Relaxed structures from a DFT study of interstitial H near the interface of Al2O3 on Al0.25Ga0.75N(0001)

They can include metastable forms and reference structures, such as a clean host or a free molecule. Learned potentials proposed many of the starting structures, and made any amorphous part.

A periodic cell (Al71Ga56H5N75O79, net moment 1 μB), relaxed in r2SCAN:
286
Lattice="11.4785 0 0 -0.4415 11.47 0 -0.3357 -0.4538 23.5157" pbc="T T T"
N 3.481 0.897 0.008
N 5.569 3.186 0.024
N 0.79 10.102 0.05
N 8.714 2.406 0.14
N 2.517 4.007 0.114
N 10.943 4.802 0.103
N 7.836 5.502 0.051
N 0.348 1.689 0.185
N 4.705 6.298 0.176
N 6.912 8.603 0.173
N 3.937 9.341 0.241
N 6.526 0.172 0.305
N 1.728 7.087 0.261
N 10.035 7.85 0.313
N 9.103 10.931 0.316
Al 5.165 1.465 0.717
Ga 2.173 2.186 0.718
Ga 10.468 3.011 0.736
Ga 7.34 3.725 0.676
Ga 2.555 10.632 0.75
Ga 4.314 4.474 0.75
Ga 1.212 5.261 0.797
Ga 9.564 6.006 0.797
Ga 6.53 6.769 0.762
Al 3.481 7.579 0.825
Ga 0.349 8.359 0.836
Al 5.655 9.843 0.848
Ga 10.947 11.346 0.794
Al 8.273 0.726 0.871
Ga 8.66 9.098 0.884
N 8.235 0.678 2.749
N 5.166 1.388 2.662
N 2.149 2.164 2.692
N 10.511 2.965 2.69
N 7.388 3.719 2.673
N 4.31 4.484 2.712
N 1.234 5.3 2.748
N 9.606 6.006 2.749
N 6.517 6.788 2.718
N 3.393 7.553 2.714
N 5.656 9.886 2.735
N 2.547 10.667 2.71
N 10.947 11.367 2.736
N 0.391 8.302 2.777
N 8.722 9.083 2.798
Al 6.497 0.176 3.33
Al 3.44 0.927 3.33
Ga 0.361 1.694 3.342
Ga 8.73 2.473 3.337
Ga 5.631 3.186 3.313
Ga 2.544 3.971 3.334
Ga 7.826 5.492 3.343
Ga 4.746 6.275 3.338
Ga 3.862 9.357 3.331
Ga 10.945 4.74 3.368
Al 1.68 7.039 3.361
Ga 10.067 7.798 3.365
Ga 6.949 8.567 3.383
Ga 0.807 10.109 3.384
Ga 9.163 10.882 3.372
N 6.524 0.156 5.232
N 3.409 0.883 5.251
N 0.316 1.709 5.301
N 8.786 2.465 5.293
N 5.641 3.19 5.275
N 2.544 3.963 5.287
N 10.93 4.69 5.328
N 7.812 5.515 5.296
N 4.794 6.293 5.297
N 1.667 7.021 5.259
N 10.042 7.814 5.316
N 6.997 8.53 5.332
N 3.838 9.369 5.28
N 0.837 10.11 5.331
N 9.186 10.813 5.321
Ga -0.077 -0.099 5.941
Ga 8.305 0.661 5.885
Ga 5.18 1.405 5.906
Ga 2.101 2.178 5.94
Al 10.505 2.942 5.933
Ga 7.41 3.707 5.913
Ga 4.319 4.486 5.888
Ga 1.224 5.241 5.939
Ga 9.604 6.003 5.908
Al 6.533 6.774 5.89
Ga 3.43 7.564 5.902
Ga 0.351 8.31 5.924
Al 8.742 9.06 5.905
Ga 5.638 9.829 5.882
Al 2.56 10.617 5.922
N 8.333 0.674 7.829
N 10.499 2.883 7.845
N 4.272 4.463 7.832
N 6.543 6.752 7.774
N 8.769 9.059 7.8
N 5.602 9.806 7.822
N 2.591 10.592 7.827
N -0.028 -0.074 7.897
N 5.184 1.39 7.874
N 2.066 2.213 7.919
N 7.428 3.653 7.872
N 1.253 5.21 7.917
N 9.615 5.98 7.852
N 3.438 7.602 7.854
N 0.357 8.297 7.874
Ga 6.563 0.116 8.408
Al 8.751 2.411 8.445
Ga 4.763 6.276 8.398
Ga 6.985 8.552 8.411
Ga 3.404 0.909 8.534
Al 0.333 1.669 8.525
Ga 5.616 3.188 8.465
Al 2.57 3.955 8.48
Ga 10.911 4.696 8.492
Ga 7.841 5.473 8.467
Ga 1.689 7.037 8.498
Ga 10.072 7.757 8.491
Al 3.874 9.352 8.464
Ga 0.834 10.072 8.53
Ga 9.229 10.842 8.457
N 6.814 -0.136 10.295
N 8.761 2.412 10.335
N 4.766 6.285 10.313
N 7.002 8.543 10.343
N 5.544 3.267 10.402
N 2.631 3.986 10.398
N 7.819 5.444 10.421
N 10.091 7.701 10.442
N 3.89 9.4 10.371
N 9.323 10.791 10.396
N 3.263 0.911 10.503
N 0.258 1.667 10.474
N 10.877 4.669 10.465
N 1.703 7.024 10.472
N 0.902 10.014 10.499
H 6.177 0.5 10.834
Ga 7.366 3.63 10.924
Ga 1.221 5.211 10.888
Ga 8.453 0.584 11.035
Al 10.429 2.918 11.029
Al 4.359 4.599 10.983
Ga 6.521 6.764 10.971
Ga 3.498 7.58 10.999
Ga 8.783 9.043 10.967
Al 5.678 9.729 10.956
Ga 1.991 2.261 11.086
Ga 0.352 8.243 11.137
Al 2.585 10.6 11.138
Ga -0.003 -0.211 11.154
Ga 9.537 5.964 11.169
Ga 4.845 1.678 11.317
H 8.413 0.621 12.567
O 4.778 4.856 12.714
O 1.125 5.064 12.722
O 6.607 7.29 12.728
O 5.4 9.822 12.692
O 7.263 3.335 12.771
O 3.848 7.425 12.807
O 9.07 8.958 12.802
O 10.335 3.022 12.855
O 2.63 10.823 12.946
O 4.455 2.289 13.039
O 1.722 2.508 12.981
O 9.013 6.095 13.009
O -0.219 10.753 12.966
O 0.22 7.922 13.056
Al 8.165 7.642 13.548
Al 8.716 2.872 13.724
Al 5.619 3.512 13.655
Al 0.411 3.658 13.673
Al 5.312 8.211 13.693
Al 4.247 10.686 13.748
Al 0.796 6.424 13.802
Al 3.934 5.956 13.889
Al 10.574 9.25 13.918
Al 1.571 -0.214 14.192
Al 3.06 2.458 14.166
O 8.585 1.318 14.61
O -0.387 5.313 14.598
O 2.335 6.253 14.693
O 6.96 8.545 14.739
O 5.448 0.439 14.761
Al 9.299 5.699 14.816
O 4.271 9.303 14.84
O 3.979 3.941 14.873
O 5.08 6.763 14.946
O 0.335 0.867 14.996
O 9.6 7.598 14.983
O 2.934 0.912 15.084
O 6.518 2.988 15.137
O 8.951 3.948 15.05
O 0.742 9.751 15.132
O 9.436 10.222 15.08
Al 10.082 0.483 15.238
Al 6.944 1.123 15.409
O 0.948 3.38 15.379
O 7.503 5.87 15.53
Al 7.971 9.56 15.82
Al 6.493 7.252 16.021
Al 7.44 4.17 16.199
Al 4.413 0.821 16.311
Al -0.112 4.78 16.349
O 7.209 11.026 16.367
Al 0.529 1.942 16.513
Al 2.306 6.436 16.454
Al 4.015 9.074 16.53
Al 4.325 4.024 16.622
O 2.484 8.177 16.735
O 10.264 1.305 16.762
O 9.727 5.703 16.801
Al 0.971 9.203 16.775
O 0.688 6.206 16.896
Al 9.644 7.498 16.894
O 6.081 1.343 17.013
O 7.978 8.197 16.971
O 3.807 2.397 17.094
O 5.288 7.989 17.22
O 5.909 4.529 17.28
O 10.789 8.825 17.286
O 3.893 10.711 17.255
O 3.231 5.238 17.354
O -0.225 3.423 17.508
O 8.451 3.729 17.665
Al 7.115 0.305 17.897
Al 9.565 2.405 17.931
O 1.487 1.351 17.955
O 1.547 9.861 18.376
Al 9.06 5.273 18.548
O 8.44 1.122 18.624
Al 3.268 2.292 18.784
O 9.71 7.141 18.841
Al 5.04 7.619 18.941
Al 10.253 9.244 18.962
Al 1.492 -0.031 19.095
Al 5.873 4.595 19.109
O 5.86 10.722 19.058
O 2.083 3.625 19.19
O 8.652 10.047 19.196
Al 4.04 10.609 19.182
O -0.661 10.961 19.171
Al 0.256 3.38 19.307
Al 2.891 5.268 19.261
O 3.714 8.768 19.251
O 3.376 0.58 19.441
O 4.624 5.964 19.362
O 1.66 6.605 19.365
Al 9.806 0.416 19.542
O 10.517 2.091 19.452
O 4.771 3.219 19.528
O 10.637 4.866 19.459
Al 1.918 8.409 19.519
O 7.529 5.156 19.585
Al -0.202 6.601 19.674
Al 7.075 9.635 19.709
O 6.478 8.035 19.794
O 0.091 8.462 19.941
O 1.557 -0.305 21.011
O 6.698 2.008 21.205
O 0.525 3.531 21.198
O 3.007 5.059 21.176
O 3.953 10.564 21.169
O 9.271 0.545 21.274
O 2.025 8.623 21.337
O 3.386 2.225 21.428
Al 5.208 2.859 21.416
O 5.781 4.692 21.394
O 10.795 6.297 21.437
Al 3.159 0.404 21.546
O 8.923 3.779 21.461
Al 7.584 5.065 21.512
O 7.203 9.705 21.483
O 8.001 6.866 21.599
O 4.802 7.59 21.589
O 9.996 9.215 21.61
Al 0.45 9.547 21.617
Al 2.214 3.568 21.749
Al 10.579 4.474 21.706
Al 6.606 8.015 21.742
Al 8.316 2.052 21.759
Al 4.451 5.836 21.816
Al 3.65 8.954 21.89
Al 9.614 7.474 22.003
Al 8.723 10.413 22.012
H 0.012 1.212 22.679
H 6.221 -0.299 22.795
H 1.355 6.65 22.756

A periodic cell (Al71Ga56H5N75O79, charge +1), relaxed in r2SCAN:
286
Lattice="11.4785 0 0 -0.4415 11.47 0 -0.3357 -0.4538 23.5157" pbc="T T T"
N 3.488 0.887 0.018
N 5.574 3.178 0.04
N 2.527 4 0.125
N 10.945 4.796 0.117
N 7.838 5.495 0.068
N 0.798 10.091 0.064
N 0.352 1.684 0.199
N 8.718 2.399 0.153
N 4.708 6.29 0.206
N 6.916 8.594 0.188
N 6.532 0.165 0.319
N 1.732 7.081 0.277
N 10.036 7.844 0.33
N 3.943 9.328 0.257
N 9.109 10.923 0.334
Al 5.171 1.459 0.728
Ga 2.178 2.18 0.723
Ga 10.47 3.007 0.748
Ga 7.345 3.72 0.688
Ga 4.32 4.464 0.768
Ga 1.217 5.255 0.803
Ga 9.565 6 0.809
Ga 6.536 6.764 0.782
Al 3.483 7.573 0.846
Ga 0.351 8.352 0.849
Ga 2.562 10.624 0.76
Ga 10.952 11.34 0.804
Al 8.278 0.721 0.883
Ga 8.661 9.093 0.901
Al 5.661 9.838 0.86
N 5.167 1.395 2.677
N 2.149 2.17 2.702
N 10.509 2.971 2.704
N 7.392 3.728 2.692
N 4.313 4.491 2.73
N 6.518 6.801 2.74
N 3.395 7.56 2.735
N 5.656 9.896 2.749
N 2.549 10.669 2.725
N 10.943 11.372 2.749
N 8.234 0.686 2.764
N 1.236 5.305 2.758
N 9.606 6.014 2.766
N 0.39 8.305 2.792
N 8.719 9.093 2.82
Al 6.497 0.187 3.341
Al 3.439 0.933 3.334
Ga 0.36 1.7 3.344
Ga 5.634 3.194 3.321
Ga 2.545 3.978 3.337
Ga 3.867 9.364 3.343
Ga 8.73 2.478 3.351
Ga 10.947 4.748 3.373
Ga 7.827 5.504 3.356
Ga 4.748 6.284 3.351
Al 1.68 7.045 3.371
Ga 10.065 7.808 3.374
Ga 6.946 8.582 3.404
Ga 0.803 10.114 3.386
Ga 9.158 10.894 3.388
N 6.518 0.184 5.249
N 3.404 0.897 5.26
N 0.309 1.724 5.306
N 8.782 2.479 5.318
N 5.644 3.214 5.289
N 2.547 3.981 5.296
N 10.93 4.707 5.337
N 7.809 5.548 5.316
N 4.795 6.314 5.315
N 1.667 7.036 5.273
N 10.033 7.84 5.329
N 3.844 9.386 5.3
N 0.822 10.124 5.335
N 9.169 10.842 5.348
N 6.984 8.568 5.361
Ga -0.087 -0.081 5.944
Ga 8.285 0.684 5.921
Ga 5.173 1.432 5.902
Ga 2.091 2.199 5.924
Al 10.506 2.961 5.937
Ga 7.416 3.738 5.913
Ga 4.321 4.508 5.889
Ga 1.225 5.257 5.942
Ga 9.609 6.027 5.906
Al 6.529 6.812 5.905
Ga 3.431 7.582 5.911
Ga 0.346 8.325 5.922
Al 8.733 9.086 5.92
Ga 5.632 9.874 5.916
Al 2.547 10.623 5.906
N 4.281 4.494 7.842
N 6.536 6.82 7.799
N 8.756 9.096 7.821
N 2.562 10.591 7.808
N -0.05 -0.05 7.909
N 8.288 0.712 7.896
N 5.15 1.447 7.878
N 2.052 2.236 7.908
N 10.505 2.91 7.852
N 7.443 3.707 7.878
N 1.262 5.225 7.927
N 9.628 6.013 7.853
N 3.442 7.627 7.872
N 0.351 8.308 7.875
N 5.589 9.897 7.882
Ga 3.364 0.912 8.438
Al 8.761 2.459 8.447
Ga 5.634 3.236 8.439
Ga 7.85 5.543 8.443
Ga 4.764 6.302 8.412
Ga 6.966 8.63 8.438
Ga 6.505 0.213 8.506
Al 0.33 1.691 8.528
Al 2.581 3.969 8.472
Ga 10.918 4.724 8.494
Ga 1.686 7.053 8.496
Ga 10.063 7.792 8.492
Al 3.859 9.382 8.468
Ga 0.803 10.083 8.517
Ga 9.207 10.879 8.473
N 8.799 2.485 10.34
N 4.781 6.284 10.338
N 3.164 0.803 10.415
N 5.673 3.335 10.386
N 2.678 3.971 10.393
N 7.847 5.6 10.404
N 10.068 7.76 10.442
N 6.941 8.725 10.378
N 3.865 9.427 10.373
N 9.256 10.861 10.422
N 6.524 0.228 10.517
N 0.299 1.68 10.487
N 10.894 4.705 10.474
N 1.708 7.029 10.476
N 0.828 10.005 10.488
H 4.126 0.953 10.685
Ga 7.496 3.814 10.885
Ga 1.255 5.205 10.885
Al 10.479 2.944 11.041
Al 4.396 4.576 11.001
Ga 6.508 6.895 10.957
Ga 3.506 7.598 10.97
Ga 8.759 9.098 10.998
Al 5.6 9.916 11.018
Ga 8.417 0.672 11.051
Ga 2.051 2.26 11.08
Ga 0.335 8.233 11.14
Al 2.5 10.51 11.128
Ga -0.037 -0.195 11.18
Ga 9.575 6.03 11.177
Ga 5.774 1.737 11.359
H 8.408 0.692 12.587
O 7.266 3.202 12.685
O 1.18 4.993 12.714
O 6.601 7.349 12.726
O 4.746 4.779 12.769
O 3.88 7.503 12.776
O 9.072 8.948 12.818
O 5.338 9.928 12.751
O 4.735 2.047 12.865
O 10.397 2.975 12.863
O 2.584 10.769 12.902
O 1.865 2.43 12.989
O 8.995 6.085 12.999
O 0.231 7.86 13.04
O -0.243 10.717 12.983
Al 8.162 7.637 13.563
Al 8.751 2.811 13.734
Al 5.65 3.434 13.702
Al 0.493 3.591 13.683
Al 5.335 8.305 13.712
Al 3.984 6.066 13.803
Al 0.839 6.368 13.787
Al 4.147 10.735 13.857
Al 3.286 2.17 14.015
Al 10.574 9.174 13.954
Al 1.129 11.141 14.188
O 8.676 1.257 14.617
O -0.359 5.304 14.573
O 2.409 6.177 14.652
O 5.544 0.414 14.814
Al 9.338 5.686 14.794
O 6.971 8.561 14.757
O 4.129 3.536 14.858
O 5.107 6.78 14.92
O 4.247 9.306 14.882
O 3.103 0.669 14.984
O 8.998 3.939 15.015
O 9.616 7.584 14.972
O 0.439 0.792 15.06
O 6.683 2.923 15.087
O 0.744 9.632 15.113
O 9.473 10.184 15.116
Al 10.166 0.436 15.263
O 0.886 3.344 15.403
Al 7.045 1.077 15.453
O 7.52 5.847 15.511
Al 8.004 9.542 15.857
Al 6.516 7.232 16.02
Al 7.497 4.142 16.188
Al -0.101 4.738 16.335
Al 4.518 0.757 16.372
Al 2.358 6.364 16.424
O 7.263 11.008 16.422
Al 0.555 1.924 16.559
Al 4.339 3.87 16.609
Al 4.035 9.033 16.576
O 2.519 8.108 16.734
O 10.303 1.291 16.772
O 9.75 5.673 16.788
O 0.726 6.174 16.834
Al 0.988 9.11 16.773
Al 9.661 7.46 16.906
O 6.156 1.346 17.044
O 7.996 8.152 16.972
O 3.81 2.266 17.133
O 5.926 4.427 17.23
O 5.317 7.946 17.228
O 3.253 5.12 17.292
O 10.8 8.784 17.293
O 3.956 10.668 17.305
O -0.198 3.41 17.547
O 8.491 3.703 17.658
Al 7.16 0.293 17.95
O 1.511 1.316 17.988
Al 9.61 2.385 17.956
O 1.562 9.806 18.36
Al 9.078 5.246 18.557
O 8.487 1.113 18.657
Al 3.268 2.234 18.823
O 9.723 7.097 18.84
Al 5.064 7.581 18.952
Al 10.274 9.219 18.968
Al 1.519 -0.084 19.102
Al 5.886 4.547 19.062
O 5.897 10.709 19.1
O 2.103 3.591 19.208
O 8.674 10.019 19.199
Al 4.082 10.571 19.231
O -0.637 10.928 19.179
Al 0.277 3.365 19.34
Al 2.917 5.223 19.253
O 4.64 5.917 19.302
O 1.675 6.561 19.345
O 3.736 8.731 19.258
O 3.394 0.526 19.473
O 10.559 2.062 19.48
O 4.785 3.187 19.524
O 10.643 4.84 19.488
Al 1.937 8.366 19.524
Al 9.844 0.394 19.571
O 7.527 5.121 19.57
Al -0.191 6.572 19.695
Al 7.105 9.602 19.729
O 6.494 8.009 19.808
O 0.106 8.426 19.946
O 1.575 -0.346 21.02
O 6.704 1.987 21.217
O 0.54 3.527 21.221
O 3.032 5.041 21.176
O 3.975 10.526 21.195
O 9.287 0.525 21.294
O 2.038 8.583 21.343
O 3.396 2.204 21.427
Al 5.219 2.847 21.421
O 5.785 4.675 21.414
O 8.926 3.763 21.471
Al 7.584 5.044 21.513
O 10.806 6.285 21.456
O 7.228 9.674 21.499
Al 3.173 0.376 21.554
O 8.011 6.84 21.605
O 4.813 7.555 21.595
O 10.013 9.196 21.622
Al 0.464 9.517 21.63
Al 10.583 4.461 21.718
Al 8.323 2.034 21.771
Al 2.231 3.555 21.759
Al 6.616 7.99 21.758
Al 4.46 5.809 21.854
Al 3.659 8.917 21.907
Al 9.62 7.458 22.018
Al 8.739 10.393 22.032
H 0.012 1.208 22.692
H 6.225 -0.305 22.808
H 1.363 6.649 22.772

A periodic cell (Al71Ga56H5N75O79, charge +1), relaxed in r2SCAN:
286
Lattice="11.4785 0 0 -0.4415 11.47 0 -0.3357 -0.4538 23.5157" pbc="T T T"
N 3.488 0.885 0.018
N 5.575 3.176 0.041
N 2.527 3.999 0.124
N 10.945 4.794 0.115
N 7.839 5.494 0.067
N 0.799 10.09 0.064
N 0.352 1.682 0.197
N 8.718 2.398 0.151
N 4.708 6.289 0.206
N 6.917 8.592 0.188
N 6.532 0.162 0.319
N 1.732 7.079 0.28
N 10.036 7.843 0.329
N 3.944 9.327 0.258
N 9.111 10.921 0.333
Al 5.171 1.457 0.725
Ga 2.177 2.178 0.72
Ga 10.471 3.005 0.746
Ga 7.345 3.718 0.684
Ga 4.32 4.462 0.765
Ga 1.216 5.252 0.802
Ga 9.566 5.998 0.807
Ga 6.537 6.761 0.778
Al 3.482 7.571 0.845
Ga 0.351 8.351 0.848
Ga 2.562 10.623 0.758
Ga 10.953 11.339 0.803
Al 8.279 0.719 0.879
Ga 8.663 9.092 0.898
Al 5.661 9.835 0.86
N 5.166 1.389 2.673
N 2.147 2.165 2.7
N 10.51 2.966 2.704
N 7.392 3.722 2.689
N 4.31 4.485 2.729
N 6.519 6.793 2.737
N 3.393 7.555 2.737
N 2.547 10.665 2.725
N 10.943 11.369 2.749
N 8.235 0.68 2.76
N 1.233 5.299 2.758
N 9.607 6.009 2.765
N 0.388 8.302 2.793
N 8.72 9.088 2.817
N 5.655 9.888 2.751
Al 6.498 0.182 3.334
Al 3.438 0.93 3.33
Ga 0.36 1.695 3.347
Ga 8.73 2.472 3.348
Ga 5.634 3.188 3.315
Ga 2.542 3.971 3.336
Ga 4.75 6.276 3.343
Ga 3.863 9.36 3.341
Ga 10.944 4.741 3.373
Ga 7.827 5.496 3.352
Al 1.674 7.039 3.367
Ga 10.063 7.802 3.374
Ga 6.949 8.573 3.397
Ga 0.801 10.111 3.388
Ga 9.158 10.889 3.385
N 6.518 0.174 5.24
N 3.401 0.892 5.253
N 0.309 1.717 5.312
N 8.781 2.47 5.314
N 5.643 3.205 5.281
N 2.541 3.971 5.297
N 10.924 4.698 5.34
N 7.809 5.536 5.312
N 4.796 6.303 5.309
N 1.658 7.027 5.271
N 10.032 7.831 5.332
N 3.836 9.379 5.308
N 0.819 10.121 5.34
N 9.169 10.833 5.345
N 6.99 8.553 5.354
Ga 8.285 0.676 5.915
Ga 5.172 1.422 5.895
Ga 2.093 2.187 5.935
Al 10.501 2.951 5.942
Ga 7.414 3.725 5.91
Ga 4.318 4.495 5.881
Ga 1.217 5.245 5.939
Ga 9.604 6.018 5.911
Al 6.532 6.797 5.9
Ga 3.425 7.561 5.885
Ga 0.341 8.322 5.923
Al 8.735 9.08 5.921
Ga 5.641 9.861 5.891
Al 2.542 10.63 5.906
Ga 11.385 -0.086 5.951
N 4.273 4.484 7.831
N 6.537 6.8 7.796
N 8.756 9.091 7.824
N 2.564 10.597 7.818
N -0.058 -0.056 7.918
N 8.285 0.698 7.884
N 5.157 1.431 7.857
N 2.057 2.222 7.924
N 10.498 2.897 7.859
N 7.439 3.69 7.871
N 1.25 5.218 7.927
N 9.618 6.004 7.86
N 3.429 7.591 7.857
N 0.347 8.31 7.881
N 5.589 9.861 7.854
Al 3.853 9.338 8.344
Ga 5.632 3.223 8.432
Ga 4.769 6.281 8.393
Ga 6.971 8.607 8.43
Ga 6.509 0.184 8.487
Ga 3.386 0.921 8.498
Al 0.328 1.684 8.539
Al 8.751 2.441 8.459
Al 2.574 3.964 8.472
Ga 10.905 4.711 8.498
Ga 7.844 5.512 8.462
Ga 1.668 7.042 8.482
Ga 10.057 7.782 8.496
Ga 0.798 10.089 8.525
Ga 9.196 10.878 8.492
H 4.111 10.499 10.066
N 8.78 2.46 10.348
N 4.78 6.289 10.325
N 3.884 9.521 10.326
N 5.606 3.262 10.374
N 2.66 3.983 10.387
N 7.815 5.525 10.417
N 10.071 7.742 10.448
N 6.97 8.678 10.374
N 9.209 10.879 10.443
N 6.452 0.187 10.465
N 3.362 0.871 10.492
N 0.305 1.68 10.495
N 10.882 4.697 10.476
N 1.702 7.05 10.47
N 0.821 10.037 10.501
Ga 7.409 3.706 10.919
Ga 1.235 5.197 10.887
Ga 5.123 1.518 11.047
Al 10.461 2.931 11.049
Al 4.391 4.552 10.984
Ga 6.527 6.851 10.971
Ga 3.479 7.5 10.998
Ga 8.781 9.096 11
Ga 8.288 0.688 11.064
Ga 2.079 2.24 11.074
Al 5.737 9.895 11.07
Ga -0.084 -0.173 11.195
Ga 9.542 5.999 11.181
Ga 0.326 8.252 11.156
Al 2.437 10.637 11.184
H 8.279 0.656 12.599
O 4.751 4.78 12.738
O 1.18 5.009 12.715
O 6.599 7.365 12.726
O 7.335 3.359 12.75
O 3.874 7.508 12.771
O 9.076 8.958 12.823
O 5.328 9.916 12.756
O 4.726 2.032 12.855
O 10.406 2.982 12.87
O 2.573 10.758 12.938
O 1.868 2.438 12.988
O 9 6.106 13.007
O 0.241 7.877 13.046
O -0.243 10.732 12.991
Al 5.694 3.393 13.635
Al 8.165 7.647 13.568
Al 0.505 3.59 13.679
Al 5.334 8.304 13.731
Al 8.762 2.853 13.754
Al 3.997 6.037 13.805
Al 0.841 6.379 13.795
Al 4.151 10.753 13.873
Al 3.309 2.187 14.001
Al 10.575 9.188 13.968
Al 1.128 11.158 14.212
O 8.691 1.279 14.615
O -0.359 5.327 14.577
O 2.418 6.186 14.647
O 5.557 0.411 14.829
O 4.146 3.567 14.837
Al 9.338 5.699 14.803
O 6.972 8.57 14.761
O 5.111 6.787 14.909
O 4.244 9.31 14.884
O 3.114 0.683 14.984
O 9.616 7.601 14.981
O 0.44 0.806 15.072
O 6.688 2.918 15.09
O 9.028 3.95 15.058
O 0.739 9.643 15.124
O 9.474 10.198 15.121
Al 10.165 0.452 15.269
O 0.879 3.357 15.404
Al 7.056 1.094 15.451
O 7.526 5.855 15.513
Al 8.006 9.553 15.861
Al 6.521 7.237 16.025
Al 7.499 4.144 16.188
Al -0.107 4.747 16.333
Al 4.528 0.768 16.374
Al 2.361 6.369 16.422
O 7.275 11.023 16.425
Al 0.555 1.939 16.565
Al 4.349 3.881 16.589
Al 4.034 9.041 16.581
O 2.519 8.114 16.735
O 10.306 1.298 16.783
O 9.752 5.692 16.805
O 0.731 6.179 16.832
Al 0.988 9.114 16.781
Al 9.659 7.473 16.916
O 7.993 8.164 16.979
O 6.16 1.356 17.051
O 3.815 2.28 17.122
O 5.93 4.439 17.227
O 5.315 7.947 17.225
O 3.261 5.127 17.287
O 10.801 8.792 17.302
O 3.959 10.676 17.307
O -0.198 3.422 17.552
O 8.489 3.712 17.669
Al 7.165 0.303 17.953
O 1.518 1.327 17.991
Al 9.609 2.396 17.962
O 1.567 9.813 18.363
Al 9.077 5.255 18.562
O 8.488 1.122 18.666
Al 3.266 2.241 18.809
O 9.724 7.114 18.856
Al 5.067 7.584 18.951
Al 10.275 9.222 18.978
Al 1.522 -0.078 19.104
Al 5.887 4.551 19.056
O 5.901 10.714 19.1
O 2.104 3.598 19.207
Al 2.92 5.228 19.249
O 8.677 10.027 19.205
Al 4.086 10.578 19.23
O -0.633 10.933 19.183
Al 0.279 3.373 19.341
O 4.643 5.921 19.304
O 1.677 6.567 19.345
O 3.741 8.737 19.256
O 3.398 0.533 19.473
O 10.563 2.069 19.484
O 4.785 3.192 19.522
O 10.641 4.848 19.495
Al 1.943 8.371 19.525
Al 9.849 0.401 19.572
O 7.524 5.13 19.574
Al -0.187 6.58 19.699
Al 7.106 9.608 19.729
O 6.497 8.013 19.807
O 0.114 8.434 19.952
O 1.58 -0.344 21.022
O 6.705 1.988 21.217
O 0.542 3.531 21.221
O 3.032 5.045 21.175
O 3.978 10.53 21.195
O 9.291 0.528 21.296
O 2.044 8.585 21.345
O 3.399 2.207 21.43
Al 5.219 2.849 21.414
O 5.784 4.675 21.418
O 8.925 3.765 21.47
Al 7.582 5.046 21.512
O 10.812 6.29 21.461
O 7.228 9.677 21.5
Al 3.176 0.38 21.553
O 8.012 6.841 21.607
O 4.816 7.558 21.596
O 10.014 9.197 21.621
Al 0.468 9.518 21.629
Al 10.584 4.465 21.714
Al 8.324 2.036 21.768
Al 2.233 3.558 21.757
Al 6.619 7.991 21.756
Al 4.461 5.811 21.852
Al 3.664 8.921 21.908
Al 9.621 7.459 22.018
Al 8.741 10.395 22.029
H 0.011 1.205 22.691
H 6.226 -0.311 22.808
H 1.362 6.646 22.774
